Relaxed point defects in Al6C3N2 (R-3m)

Each is one defect in a periodic cell, named by the atoms that it adds and removes. Nearby atoms may have rearranged, and its site needn't be the most stable one. Unless it was free, the lattice is the bulk crystal's, which may come from another functional.

One interstitial N atom (Al54C27N19, charge -3), loosely relaxed in r2SCAN:
100
Lattice="-4.8848 -8.4607 0 4.8848 -8.4607 0 0 -1.8802 13.4188" pbc="T T T"
C 1.63 -8.461 0.01
C 4.872 -8.454 0.022
C -1.617 -8.449 0.021
C 3.24 -5.651 0.01
C -0.002 -5.639 0.003
C 1.625 -2.835 0.021
Al -1.608 -10.362 0.935
Al -3.268 -7.492 0.939
Al -0.016 -1.889 0.947
Al -0.008 -7.52 0.985
Al 3.25 -7.522 0.988
Al 1.621 -4.705 0.986
Al 0.075 -13.127 1.055
N 1.61 -12.217 1.113
Al 1.656 -10.436 1.062
Al -1.715 -4.621 1.058
N -1.633 -10.345 2.785
N -3.264 -7.524 2.788
N 0.004 -7.516 2.822
N 3.241 -7.517 2.824
N 1.621 -4.715 2.822
N 0.002 -1.878 2.795
N -0.101 -13.224 2.904
N 1.628 -10.231 2.91
N -1.54 -4.753 2.906
Al -0.004 -16.918 3.491
Al -1.655 -14.116 3.543
Al 1.627 -14.096 3.5
Al -3.255 -11.285 3.489
Al 0.006 -11.287 3.497
Al 3.255 -11.28 3.507
Al -1.629 -8.46 3.485
Al 1.626 -8.435 3.541
Al 0.017 -5.653 3.539
C 0.002 -16.918 5.428
C 1.63 -14.101 5.443
C -3.253 -11.281 5.425
C 0.002 -11.281 5.438
C 3.261 -11.279 5.445
C -1.628 -8.458 5.424
C -1.638 -14.106 5.474
C 1.628 -8.445 5.469
C 0.01 -5.644 5.471
Al -0.007 -13.165 5.785
Al -1.629 -10.339 5.797
Al 1.626 -10.336 5.793
Al -3.259 -7.521 5.798
Al -0.008 -7.521 5.824
Al 3.258 -7.523 5.829
Al -1.627 -4.703 5.791
Al 1.625 -4.698 5.825
Al 0.002 -1.877 5.801
Al 0.004 -16.92 7.646
Al -1.625 -14.1 7.639
Al 1.626 -14.096 7.638
Al -3.254 -11.278 7.628
Al 0.005 -11.288 7.631
Al 3.254 -11.286 7.628
Al -1.634 -8.459 7.646
Al 1.626 -8.461 7.616
Al -0.005 -5.638 7.638
C -0.003 -13.163 8.023
C -1.631 -10.343 7.985
C 1.626 -10.339 7.989
C -3.261 -7.518 8.016
C -0.005 -7.525 7.993
C 3.252 -7.527 7.991
C -1.635 -4.701 8.02
C 1.623 -4.695 7.995
C -0.001 -1.883 7.985
Al -1.615 -10.334 9.916
Al 1.628 -10.33 9.916
Al 0.007 -7.526 9.919
Al 3.243 -7.528 9.915
Al 1.626 -4.71 9.918
Al -0.011 -1.876 9.915
Al 0.01 -13.167 9.967
Al -3.259 -7.503 9.965
Al -1.644 -4.707 9.962
N -0.034 -16.931 10.584
N -1.657 -14.128 10.586
N -3.252 -11.277 10.628
N 0.01 -11.243 10.591
N 3.253 -11.248 10.592
N -1.596 -8.468 10.588
N 1.629 -8.46 10.621
N 0.025 -5.66 10.591
N 1.633 -14.098 10.685
Al 0.001 -16.941 12.42
Al -1.647 -14.092 12.42
Al -0.016 -11.282 12.425
Al 3.281 -11.28 12.427
Al -1.643 -8.47 12.424
Al 0.011 -5.621 12.426
Al -3.254 -11.277 12.465
Al 1.625 -8.464 12.458
Al 1.601 -14.105 12.583
C -0.21 -13.056 13.182
C -3.274 -7.745 13.197
C -1.442 -4.592 13.234

One interstitial C atom (Al54C28N18, charge +2), loosely relaxed in r2SCAN:
100
Lattice="-4.8848 -8.4607 0 4.8848 -8.4607 0 0 -1.8802 13.4188" pbc="T T T"
Al -0.016 -13.174 0.935
Al 1.626 -10.325 0.933
Al -1.616 -4.713 0.936
Al -1.626 -10.344 0.993
Al -3.26 -7.515 0.997
Al -0.001 -7.52 0.977
Al 3.253 -7.52 0.978
Al 1.627 -4.707 0.983
Al -0.008 -1.883 0.994
N -0.04 -13.184 2.742
N 1.62 -10.301 2.739
N -1.595 -4.725 2.743
N -1.614 -10.358 2.815
N -3.265 -7.5 2.819
N -0.001 -7.523 2.795
N 3.244 -7.522 2.796
N 1.622 -4.711 2.799
N -0.027 -1.896 2.817
Al 1.625 -13.988 3.42
Al 0.094 -11.339 3.417
Al 3.15 -11.341 3.422
Al -0.013 -16.92 3.486
Al -1.632 -14.105 3.482
Al -3.26 -11.292 3.485
Al -1.621 -8.457 3.484
Al 1.625 -8.462 3.481
Al -0.001 -5.645 3.481
C 1.63 -12.214 4.913
C -0.007 -16.919 5.424
C -1.646 -14.113 5.418
C 1.627 -13.865 5.39
C 0.211 -11.404 5.386
C 3.054 -11.398 5.39
C -3.255 -11.29 5.423
C -1.616 -8.456 5.422
C 1.629 -8.436 5.418
C 0.023 -5.654 5.418
Al -1.584 -10.371 5.774
Al -3.26 -7.472 5.775
Al 0.013 -7.514 5.801
Al 3.242 -7.515 5.801
Al 1.627 -4.717 5.799
Al -0.053 -1.911 5.77
Al -0.112 -13.227 5.953
Al 1.623 -10.21 5.956
Al -1.518 -4.771 5.953
Al 0.004 -16.925 7.588
Al -3.257 -11.277 7.585
Al -1.63 -8.462 7.59
Al -1.672 -14.127 7.703
Al 1.628 -14.093 7.739
Al 0.007 -11.286 7.746
Al 3.249 -11.286 7.737
Al 1.628 -8.408 7.713
Al 0.046 -5.666 7.707
C -1.624 -10.348 7.947
C -3.261 -7.513 7.948
C -0.011 -1.887 7.947
C -0.021 -13.173 8
C 1.625 -10.321 8.002
C -0.018 -7.529 8.007
C 3.269 -7.53 8.006
C -1.613 -4.714 8.002
C 1.625 -4.684 8.006
Al -0.013 -13.167 9.942
Al -1.64 -10.335 9.895
Al 1.629 -10.324 9.944
Al -3.256 -7.534 9.896
Al -0.012 -7.529 9.93
Al 3.271 -7.528 9.929
Al -1.612 -4.707 9.943
Al 1.628 -4.682 9.927
Al 0.012 -1.876 9.894
N 0.014 -16.928 10.591
N -1.624 -14.096 10.603
N 1.632 -14.102 10.584
N -3.251 -11.267 10.599
N -0.001 -11.277 10.587
N 3.264 -11.276 10.587
N -1.634 -8.467 10.592
N 1.633 -8.459 10.601
N 0.006 -5.637 10.605
Al 0.006 -16.935 12.414
Al -1.639 -14.097 12.423
Al 1.627 -14.107 12.411
Al -3.256 -11.276 12.427
Al -0.013 -11.273 12.415
Al 3.271 -11.275 12.415
Al -1.634 -8.474 12.415
Al 1.629 -8.458 12.42
Al 0.011 -5.635 12.425
C -0.005 -13.16 13.385
C -1.633 -10.343 13.411
C 1.628 -10.335 13.383
C -3.258 -7.526 13.389
C 0.004 -7.525 13.389
C 3.25 -7.526 13.388
C -1.628 -4.7 13.385
C 1.627 -4.698 13.413
C 0.002 -1.882 13.41

One interstitial C atom (Al54C28N18, charge +4), loosely relaxed in r2SCAN:
100
Lattice="-4.8848 -8.4607 0 4.8848 -8.4607 0 0 -1.8802 13.4188" pbc="T T T"
Al -0.015 -13.175 0.927
Al 1.625 -10.326 0.923
Al -1.617 -4.713 0.929
Al -1.634 -10.338 0.98
Al -3.259 -7.525 0.983
Al -0.001 -7.522 0.974
Al 3.254 -7.521 0.977
Al 1.626 -4.707 0.984
Al 0 -1.879 0.981
N -0.011 -13.168 2.746
N 1.621 -10.339 2.744
N -1.63 -4.707 2.748
N -1.617 -10.355 2.82
N -3.262 -7.506 2.822
N -0.007 -7.526 2.795
N 3.251 -7.526 2.798
N 1.622 -4.705 2.802
N -0.025 -1.894 2.821
Al 1.623 -14.074 3.332
Al 0.022 -11.3 3.33
Al 3.227 -11.297 3.332
Al -0.021 -16.915 3.495
Al -1.637 -14.108 3.48
Al -3.26 -11.303 3.494
Al -1.612 -8.454 3.493
Al 1.625 -8.455 3.475
Al 0.004 -5.648 3.477
C 1.625 -13.741 5.323
C 1.635 -12.218 5.252
C 0.313 -11.466 5.322
C 2.954 -11.457 5.329
C -0.01 -16.917 5.436
C -1.655 -14.119 5.413
C -3.257 -11.295 5.435
C -1.611 -8.452 5.434
C 1.63 -8.424 5.407
C 0.034 -5.661 5.41
Al -1.61 -10.354 5.826
Al -3.258 -7.498 5.827
Al 0.023 -7.51 5.81
Al 3.235 -7.511 5.811
Al 1.628 -4.726 5.809
Al -0.033 -1.901 5.824
Al -0.148 -13.247 5.97
Al 1.62 -10.166 5.972
Al -1.48 -4.796 5.971
Al -0.009 -16.918 7.608
Al -3.258 -11.292 7.604
Al -1.614 -8.452 7.61
Al -1.682 -14.134 7.74
Al 0.058 -5.672 7.747
Al 1.63 -8.397 7.752
Al 1.627 -14.091 7.894
Al 0.008 -11.286 7.896
Al 3.244 -11.289 7.88
C -1.625 -10.344 7.947
C -3.258 -7.514 7.948
C -0.014 -1.89 7.945
C -0.026 -13.175 8.01
C 1.623 -10.315 8.012
C -0.014 -7.528 8.022
C 3.27 -7.53 8.021
C -1.608 -4.718 8.012
C 1.627 -4.684 8.019
Al -1.653 -10.326 9.92
Al -3.254 -7.55 9.922
Al -0.011 -7.528 9.948
Al 3.271 -7.529 9.947
Al 1.63 -4.682 9.944
Al 0.023 -1.869 9.916
Al -0.032 -13.178 9.976
Al 1.631 -10.304 9.977
Al -1.594 -4.716 9.976
N 0.018 -16.931 10.591
N -1.629 -14.099 10.61
N 1.633 -14.104 10.571
N -3.252 -11.263 10.596
N -0.002 -11.275 10.573
N 3.267 -11.275 10.575
N -1.636 -8.468 10.592
N 1.633 -8.455 10.607
N 0.01 -5.639 10.61
Al 0.007 -16.936 12.418
Al -1.642 -14.099 12.431
Al 1.629 -14.107 12.41
Al -3.257 -11.275 12.427
Al -0.012 -11.273 12.413
Al 3.271 -11.275 12.413
Al -1.633 -8.474 12.42
Al 1.63 -8.455 12.429
Al 0.013 -5.638 12.432
C -3.258 -13.157 13.417
C -0.006 -13.159 13.385
C -1.632 -10.344 13.412
C 1.628 -10.338 13.382
C -3.257 -7.527 13.392
C 0.002 -7.525 13.392
C 3.253 -7.525 13.393
C -1.626 -4.699 13.386
C 0.002 -1.884 13.414

One interstitial C atom (Al54C28N18, charge -2), loosely relaxed in r2SCAN:
100
Lattice="-4.8848 -8.4607 0 4.8848 -8.4607 0 0 -1.8802 13.4188" pbc="T T T"
C 0.023 -16.906 0.782
Al 0.008 -13.205 0.967
Al -1.663 -10.309 0.969
Al 1.676 -10.312 0.97
Al 0.009 -7.519 0.974
Al -1.624 -4.689 0.976
Al 1.645 -4.689 0.976
Al -3.242 -7.509 1.122
Al 3.272 -7.519 1.116
Al 0.007 -1.865 1.113
N 0.004 -13.165 2.797
N -1.63 -10.332 2.799
N 1.638 -10.332 2.799
N 0.003 -7.518 2.8
N -1.625 -4.694 2.803
N 1.632 -4.695 2.804
N -3.16 -7.462 2.938
N 3.168 -7.463 2.933
N 0.003 -1.982 2.929
Al 0.007 -16.918 3.461
Al -1.64 -14.083 3.535
Al 1.654 -14.08 3.536
Al -3.25 -11.294 3.538
Al 0.007 -11.275 3.486
Al 3.262 -11.295 3.539
Al -1.601 -8.446 3.536
Al 1.616 -8.446 3.534
Al 0.008 -5.634 3.496
C 0.012 -16.915 5.407
C -1.617 -14.082 5.45
C 1.638 -14.081 5.449
C 0.01 -11.273 5.409
C -1.605 -8.457 5.449
C 1.63 -8.458 5.448
C 0.012 -5.634 5.416
C -3.238 -11.277 5.452
C 3.259 -11.278 5.453
Al 0.007 -13.146 5.785
Al -1.618 -10.337 5.807
Al 1.631 -10.338 5.806
Al -3.25 -7.517 5.772
Al 0.009 -7.509 5.796
Al 3.266 -7.517 5.772
Al -1.615 -4.694 5.814
Al 1.63 -4.692 5.814
Al 0.006 -1.873 5.779
Al 0.012 -16.913 7.621
Al -1.612 -14.095 7.591
Al 1.632 -14.093 7.588
Al -3.248 -11.271 7.628
Al 0.008 -11.278 7.61
Al 3.267 -11.271 7.626
Al -1.612 -8.448 7.597
Al 1.636 -8.449 7.596
Al 0.011 -5.64 7.62
C 0.006 -13.153 7.989
C -1.613 -10.328 7.956
C 1.623 -10.33 7.955
C -3.241 -7.51 7.95
C 0.009 -7.513 7.997
C 3.257 -7.511 7.952
C -1.621 -4.706 7.954
C 1.635 -4.705 7.956
C 0.006 -1.871 7.988
Al 0.01 -13.154 9.909
Al -1.598 -10.341 9.869
Al 1.621 -10.341 9.867
Al -3.242 -7.492 9.865
Al 0.012 -7.511 9.92
Al 3.271 -7.493 9.866
Al -1.634 -4.704 9.867
Al 1.661 -4.703 9.87
Al 0.012 -1.868 9.928
N 0.018 -16.81 10.475
N -3.156 -11.32 10.472
N 3.185 -11.32 10.467
N -1.612 -14.092 10.604
N 1.645 -14.091 10.601
N 0.016 -11.268 10.605
N -1.619 -8.456 10.605
N 1.651 -8.454 10.603
N 0.016 -5.62 10.605
Al 0.011 -16.921 12.29
Al -3.253 -11.269 12.289
Al 3.262 -11.276 12.283
Al -1.623 -14.099 12.432
Al 1.644 -14.098 12.429
Al 0.01 -11.266 12.432
Al -1.655 -8.473 12.434
Al 1.683 -8.476 12.433
Al 0.011 -5.582 12.435
C -0.003 -1.88 12.637
C -1.619 -15.977 13.412
C -3.247 -13.153 13.412
C 0.012 -13.154 13.406
C -1.622 -10.332 13.413
C 1.641 -10.333 13.41
C -3.245 -7.515 13.415
C 0.011 -7.512 13.416
C -1.618 -4.691 13.409

One interstitial C atom (Al54C28N18, charge -4), loosely relaxed in r2SCAN:
100
Lattice="-4.8848 -8.4607 0 4.8848 -8.4607 0 0 -1.8802 13.4188" pbc="T T T"
C -3.258 -11.251 0.027
C -0.1 -11.275 0.014
C -1.529 -8.458 0.005
C 4.789 -8.454 0.001
C 0.02 -5.613 0.009
C 3.235 -5.618 0.016
C -1.533 -2.81 0.024
Al -3.261 -6.92 0.883
Al -1.648 -10.262 0.967
Al 0.033 -7.545 0.966
Al 3.216 -7.544 0.97
Al 1.624 -4.685 0.99
Al 0.009 -1.801 0.971
C 1.629 -13.299 1.152
Al -0.228 -13.061 1.156
Al 1.631 -11.162 1.162
Al -1.405 -4.599 1.158
N -3.273 -7.43 2.713
N 1.622 -10.394 2.845
N -1.669 -10.26 2.812
N 0.016 -7.491 2.808
N 3.224 -7.494 2.811
N 1.619 -4.679 2.824
N 0.024 -1.798 2.815
N -0.293 -13.033 2.992
N -1.355 -4.577 2.996
Al 1.625 -13.923 3.292
Al 0.034 -16.834 3.462
Al -3.261 -11.232 3.503
Al 1.623 -8.492 3.472
Al -1.675 -8.373 3.454
Al -1.715 -14.083 3.578
Al -0.1 -11.223 3.574
Al 3.345 -11.223 3.576
Al 0.076 -5.624 3.578
C 1.63 -14.069 5.326
C 0.01 -16.891 5.413
C -3.255 -11.261 5.435
C 1.628 -8.464 5.412
C -1.639 -8.43 5.405
C -1.649 -14.098 5.495
C -0.014 -11.257 5.49
C 3.271 -11.256 5.493
C 0.025 -5.637 5.496
Al 0.006 -13.167 5.753
Al -1.644 -10.299 5.837
Al 1.625 -10.337 5.796
Al -3.259 -7.478 5.756
Al -0.007 -7.525 5.823
Al 3.255 -7.525 5.825
Al -1.638 -4.704 5.754
Al 1.627 -4.672 5.845
Al 0.01 -1.84 5.838
Al -1.625 -14.087 7.622
Al 0.007 -11.294 7.615
Al 3.25 -11.293 7.613
Al 1.628 -8.473 7.609
Al -0.001 -5.625 7.621
Al 0.013 -16.901 7.714
Al 1.629 -14.117 7.711
Al -3.255 -11.271 7.652
Al -1.643 -8.439 7.722
C 3.234 -7.511 7.949
C 0.002 -13.168 8.028
C -1.625 -10.347 7.978
C 1.625 -10.343 8.018
C 0.014 -7.511 7.951
C -1.635 -4.707 8.025
C 1.626 -4.685 8.027
C -0.008 -1.887 7.974
C -3.261 -7.525 8.128
Al -1.553 -10.393 9.907
Al 0.067 -7.523 9.87
Al 3.194 -7.523 9.868
Al -0.07 -1.932 9.903
Al 0.044 -13.202 9.976
Al 1.63 -10.359 9.952
Al -1.664 -4.741 9.973
Al 1.631 -4.677 9.96
Al -3.257 -7.66 10.182
N -0.246 -17.03 10.455
N -1.37 -8.573 10.46
N -1.638 -14.112 10.621
N -3.252 -11.254 10.635
N 3.229 -11.335 10.647
N 1.634 -8.432 10.597
N 0.021 -5.648 10.622
N 1.64 -14.116 10.691
N 0.04 -11.336 10.651
Al -0.15 -17.06 12.28
Al -1.48 -8.596 12.283
Al 1.628 -8.418 12.429
C -3.262 -8.084 12.368
Al 1.626 -14.578 12.519
Al -1.624 -14.061 12.454
Al 0.099 -11.333 12.511
Al 3.164 -11.329 12.507
Al -3.261 -11.001 12.476
Al -0.002 -5.595 12.456
C 1.623 -10.224 13.339

One interstitial Al atom (Al55C27N18, charge +3), loosely relaxed in r2SCAN:
100
Lattice="-4.8848 -8.4607 0 4.8848 -8.4607 0 0 -1.8802 13.4188" pbc="T T T"
Al -0.002 -13.166 0.942
Al -1.655 -10.327 0.924
Al 1.626 -10.344 0.939
Al -3.26 -7.551 0.923
Al -1.633 -4.703 0.942
Al 0.021 -1.866 0.922
Al -0.003 -7.524 0.964
Al 3.255 -7.524 0.967
Al 1.626 -4.703 0.971
N -1.678 -10.318 2.748
N -3.263 -7.579 2.746
N 0.037 -1.858 2.747
N 0.008 -13.158 2.774
N 1.62 -10.369 2.774
N -0.012 -7.528 2.784
N 3.255 -7.529 2.788
N -1.655 -4.694 2.774
N 1.62 -4.697 2.79
Al 1.622 -14.258 3.335
Al -0.136 -11.209 3.335
Al 3.386 -11.209 3.333
Al -0.009 -16.921 3.488
Al -1.644 -14.11 3.5
Al -3.26 -11.287 3.487
Al -1.625 -8.459 3.485
Al 1.624 -8.449 3.497
Al 0.007 -5.649 3.498
Al 1.632 -12.222 4.714
C 1.629 -14.021 5.322
C 0.074 -11.321 5.325
C 3.187 -11.32 5.324
C -0.002 -16.92 5.414
C -1.658 -14.118 5.422
C -3.255 -11.284 5.413
C -1.623 -8.458 5.41
C 1.629 -8.419 5.417
C 0.035 -5.661 5.419
Al -1.611 -10.353 5.791
Al -3.259 -7.5 5.789
Al 0.002 -7.519 5.797
Al 3.25 -7.518 5.8
Al 1.627 -4.706 5.801
Al -0.023 -1.893 5.791
Al -0.124 -13.235 5.95
Al -1.505 -4.78 5.948
Al 1.623 -10.189 5.951
Al -0.001 -16.922 7.596
Al -3.257 -11.282 7.596
Al -1.627 -8.461 7.597
Al -1.677 -14.13 7.696
Al 1.628 -8.404 7.697
Al 0.051 -5.671 7.698
Al 1.628 -14.106 7.772
Al -0.002 -11.281 7.772
Al 3.256 -11.282 7.763
C -1.629 -10.343 7.948
C -0.008 -1.884 7.947
C -0.019 -13.173 7.983
C 1.623 -10.322 7.984
C -3.26 -7.522 7.951
C -0.017 -7.531 8.001
C 3.267 -7.531 8.002
C -1.615 -4.714 7.983
C 1.625 -4.685 7.999
Al -0.017 -13.171 9.934
Al -1.641 -10.329 9.891
Al 1.629 -10.32 9.933
Al -3.255 -7.542 9.895
Al -0.012 -7.528 9.921
Al 3.271 -7.528 9.922
Al -1.609 -4.711 9.932
Al 1.63 -4.688 9.918
Al 0.014 -1.869 9.888
N 0.014 -16.925 10.585
N -1.621 -14.099 10.595
N 1.633 -14.102 10.571
N -3.252 -11.266 10.565
N 0.004 -11.278 10.569
N 3.262 -11.278 10.567
N -1.633 -8.464 10.585
N 1.633 -8.461 10.598
N 0.003 -5.639 10.593
Al -0.002 -16.926 12.403
Al -1.635 -14.107 12.411
Al 1.628 -14.105 12.398
Al -3.257 -11.277 12.376
Al 0 -11.275 12.396
Al 3.258 -11.274 12.394
Al -1.626 -8.465 12.403
Al 1.628 -8.459 12.417
Al 0.007 -5.647 12.409
C -0.006 -13.16 13.389
C -1.631 -10.344 13.376
C 1.628 -10.345 13.39
C -3.257 -7.528 13.392
C -0.002 -7.521 13.396
C 3.256 -7.523 13.397
C -1.625 -4.698 13.388
C 1.627 -4.698 13.38
C 0 -1.883 13.375

N in place of one Al atom (Al53C27N19, charge +2), loosely relaxed in r2SCAN:
99
Lattice="-4.8848 -8.4607 0 4.8848 -8.4607 0 0 -1.8802 13.4188" pbc="T T T"
C 0.001 -11.282 0.002
C -3.249 -5.631 0.001
C 0 -5.643 0.002
C 3.25 -5.63 0.002
C 0.002 -0.006 0.006
Al -0.001 -13.152 1.006
Al -1.632 -10.341 0.996
Al 1.632 -10.341 0.995
Al -3.223 -7.516 0.963
Al 0 -7.525 1.001
Al 3.222 -7.515 0.963
Al -1.633 -4.7 1.005
Al 1.629 -4.7 1.003
Al 0 -1.908 0.954
N -0.007 -13.17 2.826
N -1.641 -10.343 2.819
N 1.628 -10.341 2.819
N -3.228 -7.508 2.766
N -0.006 -7.533 2.825
N 3.215 -7.506 2.765
N -1.641 -4.7 2.828
N 1.625 -4.702 2.825
N -0.005 -1.926 2.76
Al -0.003 -16.926 3.322
Al -1.636 -14.11 3.507
Al 1.627 -14.111 3.509
Al -3.267 -11.285 3.507
Al -0.003 -11.282 3.5
Al 3.261 -11.283 3.508
Al -1.635 -8.46 3.509
Al 1.629 -8.458 3.509
Al -0.004 -5.643 3.526
C 0.002 -16.923 5.165
C 0.004 -11.28 5.418
C -0.002 -5.643 5.448
C -1.628 -14.122 5.462
C 1.626 -14.125 5.465
C -3.271 -11.274 5.461
C 3.278 -11.269 5.462
C -1.647 -8.454 5.464
C 1.65 -8.449 5.461
Al -3.346 -7.574 5.655
Al 3.345 -7.576 5.656
Al -0.002 -1.78 5.658
Al -0.003 -13.152 5.787
Al -1.621 -10.349 5.788
Al 1.619 -10.346 5.782
Al -0.003 -7.522 5.819
Al -1.631 -4.703 5.819
Al 1.62 -4.706 5.813
Al -1.568 -14.139 7.589
Al 1.564 -14.143 7.59
Al 0.004 -11.28 7.619
Al -3.258 -11.212 7.59
Al 3.261 -11.203 7.587
Al -1.696 -8.497 7.589
Al 1.698 -8.496 7.585
Al -0.003 -5.643 7.615
N 0 -16.922 7.994
C -0.005 -13.153 7.987
C -1.623 -10.35 7.988
C 1.621 -10.344 7.991
C -3.619 -7.729 8.032
C 3.614 -7.735 8.015
C -0.005 -7.536 7.985
C -1.644 -4.697 7.986
C 1.632 -4.699 7.99
C -0.008 -1.464 8.013
Al 0.004 -13.154 9.903
Al -1.617 -10.344 9.904
Al 1.629 -10.341 9.905
Al 0.003 -7.516 9.909
Al -1.622 -4.701 9.913
Al 1.628 -4.701 9.915
Al -3.287 -7.538 10.022
Al 3.298 -7.536 10.018
Al 0.007 -1.837 10.018
N -1.621 -14.113 10.599
N 1.635 -14.115 10.6
N -3.262 -11.269 10.599
N 0.009 -11.28 10.609
N 3.283 -11.268 10.598
N -1.634 -8.448 10.6
N 1.651 -8.443 10.599
N 0.007 -5.64 10.606
N 0.006 -16.918 10.699
Al -1.626 -14.1 12.43
Al 1.631 -14.101 12.431
Al -3.249 -11.283 12.427
Al 0.003 -11.28 12.429
Al 3.257 -11.282 12.427
Al -1.616 -8.455 12.428
Al 1.621 -8.453 12.427
Al 0.002 -5.652 12.425
Al 0.002 -16.915 12.505
C -3.249 -13.166 13.402
C 3.25 -13.165 13.402
C -1.62 -10.343 13.402
C 1.624 -10.342 13.401

N in place of one Al atom (Al53C27N19, charge -2), relaxed in r2SCAN:
99
Lattice="-4.8848 -8.4607 0 4.8848 -8.4607 0 0 -1.8802 13.4188" pbc="T T T"
C 3.247 -11.275 0.008
C -0.019 -5.614 0.016
C 1.596 -2.811 0.014
C 3.108 -5.555 0.141
C -3.173 -5.532 0.178
C -0.042 -0.135 0.162
Al -0.037 -13.286 0.918
Al -1.677 -10.324 0.948
Al -0.057 -7.48 0.939
Al -3.431 -7.429 0.935
Al 3.332 -7.439 0.92
Al 1.611 -10.334 0.963
Al -1.6 -4.691 1.021
Al 1.582 -4.678 1.046
Al -0.008 -1.915 1.029
N -0.026 -13.168 2.785
N -1.657 -10.339 2.79
N 1.617 -10.341 2.798
N -3.292 -7.509 2.788
N -0.025 -7.506 2.785
N 3.241 -7.511 2.787
N -1.619 -4.682 2.856
N 1.587 -4.683 2.876
N -0.017 -1.909 2.863
Al -0.019 -16.917 3.481
Al -1.641 -14.099 3.487
Al 1.61 -14.09 3.478
Al -3.27 -11.282 3.522
Al -0.016 -11.29 3.464
Al 3.245 -11.281 3.517
Al -1.653 -8.448 3.465
Al 1.62 -8.447 3.465
Al -0.014 -5.633 3.522
C 0.004 -16.921 5.426
C -1.624 -14.104 5.432
C 1.628 -14.094 5.422
C 0.003 -11.281 5.41
C 3.253 -11.279 5.449
C -1.622 -8.459 5.411
C 1.633 -8.458 5.413
C -3.248 -11.284 5.451
C 0.001 -5.643 5.451
Al -0.004 -13.158 5.781
Al -1.621 -10.341 5.781
Al 1.619 -10.336 5.783
Al -3.254 -7.516 5.771
Al 0.005 -7.523 5.789
Al 3.256 -7.523 5.774
Al -1.628 -4.703 5.785
Al 1.63 -4.711 5.793
Al 0 -1.882 5.777
Al 0.007 -16.923 7.608
Al -1.62 -14.108 7.626
Al 1.63 -14.087 7.606
Al -3.238 -11.29 7.601
Al 0.007 -11.284 7.635
Al 3.249 -11.283 7.606
Al -1.611 -8.467 7.603
Al 1.639 -8.46 7.63
Al 0.004 -5.643 7.628
C 0 -13.165 8.002
C -1.625 -10.341 7.986
C 1.629 -10.339 8
C -3.245 -7.515 7.953
C 0.006 -7.525 7.998
C 3.268 -7.53 8.018
C -1.628 -4.701 8.007
C 1.633 -4.708 8.002
C 0.003 -1.891 7.971
Al 0.011 -13.178 9.939
Al -1.615 -10.345 9.916
Al 1.648 -10.334 9.938
Al -3.116 -7.492 9.852
Al 0.024 -7.529 9.938
Al 3.229 -7.501 9.95
Al -1.614 -4.705 9.941
Al 1.649 -4.715 9.938
Al 0.052 -2.017 9.868
N 0.135 -16.964 10.558
N -1.613 -14.111 10.649
N 1.652 -14.126 10.637
N -3.236 -11.311 10.612
N 0.018 -11.283 10.598
N 3.296 -11.274 10.637
N -1.59 -8.454 10.599
N 1.649 -8.457 10.647
N 0.016 -5.644 10.627
N 0.481 -17.152 11.817
Al -0.017 -11.268 12.428
Al -1.889 -8.477 12.419
Al -1.655 -14.155 12.494
Al 1.62 -14.151 12.491
Al 3.297 -11.246 12.49
Al -3.352 -11.142 12.451
Al 1.653 -8.404 12.494
Al -0.005 -5.644 12.464
C -0.022 -13.143 13.403
C -1.656 -10.331 13.407
C 1.6 -10.334 13.403

N in place of one Al atom (Al53C27N19, charge -4), loosely relaxed in r2SCAN:
99
Lattice="-4.8848 -8.4607 0 4.8848 -8.4607 0 0 -1.8802 13.4188" pbc="T T T"
C 0.002 -5.635 0.02
C -1.599 -2.902 0.078
C 1.606 -2.907 0.085
C -3.146 -5.567 0.152
C 3.144 -5.561 0.161
C 0.008 -0.132 0.391
Al -0.001 -13.277 0.898
Al -1.755 -10.287 0.89
Al 1.746 -10.294 0.894
Al -0.003 -7.484 0.943
Al -3.372 -7.419 0.992
Al 3.371 -7.423 0.997
Al -0.001 -1.934 1.013
Al -1.608 -4.684 1.053
Al 1.604 -4.684 1.056
N -0.006 -13.177 2.778
N -1.656 -10.327 2.76
N 1.643 -10.329 2.764
N -3.254 -7.503 2.84
N -0.005 -7.52 2.793
N 3.24 -7.508 2.843
N -1.609 -4.715 2.89
N 1.598 -4.715 2.894
N -0.006 -1.952 2.878
Al -0.003 -11.278 3.418
Al -0.002 -16.952 3.471
Al -1.631 -14.103 3.502
Al 1.624 -14.1 3.501
Al -3.266 -11.292 3.512
Al 3.261 -11.294 3.514
Al -1.639 -8.458 3.473
Al 1.633 -8.459 3.477
Al -0.002 -5.651 3.536
C 0.004 -16.942 5.418
C -1.619 -14.11 5.442
C 1.623 -14.108 5.441
C -3.24 -11.295 5.444
C 0.002 -11.285 5.382
C 3.246 -11.296 5.446
C -1.625 -8.464 5.42
C 1.63 -8.466 5.423
C 0.003 -5.656 5.466
Al -0.002 -13.159 5.781
Al -1.621 -10.346 5.788
Al 1.619 -10.348 5.788
Al -3.268 -7.534 5.791
Al -0.001 -7.535 5.8
Al 3.267 -7.537 5.793
Al -1.633 -4.718 5.804
Al 1.632 -4.716 5.801
Al -0.001 -1.901 5.802
Al -1.621 -14.111 7.623
Al 1.623 -14.111 7.623
Al -3.242 -11.302 7.619
Al 0.001 -11.292 7.639
Al 3.245 -11.303 7.616
Al -1.627 -8.463 7.628
Al 1.631 -8.466 7.629
Al 0.002 -5.65 7.643
Al 0.002 -16.949 7.658
C -0.003 -1.924 7.932
C -0.003 -13.168 8.016
C -1.624 -10.343 7.981
C 1.619 -10.346 7.983
C -3.258 -7.529 7.985
C -0.001 -7.534 8.018
C 3.254 -7.529 7.984
C -1.636 -4.722 8.006
C 1.633 -4.721 8.008
Al -1.615 -10.355 9.921
Al 1.62 -10.358 9.922
Al -3.247 -7.525 9.931
Al 3.254 -7.523 9.932
Al 0.002 -1.935 9.859
Al 0.002 -13.183 9.968
Al 0.004 -7.515 9.962
Al -1.648 -4.705 9.956
Al 1.653 -4.705 9.958
N 0.006 -16.938 10.38
N -3.195 -11.314 10.539
N 3.207 -11.321 10.545
N -1.629 -14.121 10.647
N 1.638 -14.121 10.642
N 0.004 -11.277 10.6
N -1.63 -8.458 10.644
N 1.644 -8.46 10.643
N 0.006 -5.639 10.645
N -0.005 -17.813 11.593
Al -3.559 -10.622 12.226
Al 3.55 -10.635 12.236
Al 0.005 -11.271 12.438
Al -1.668 -14.138 12.507
Al 1.673 -14.14 12.5
Al -1.681 -8.392 12.501
Al 1.687 -8.391 12.501
Al 0.003 -5.588 12.499
C 0.002 -13.129 13.392
C -1.653 -10.283 13.39
C 1.653 -10.288 13.384
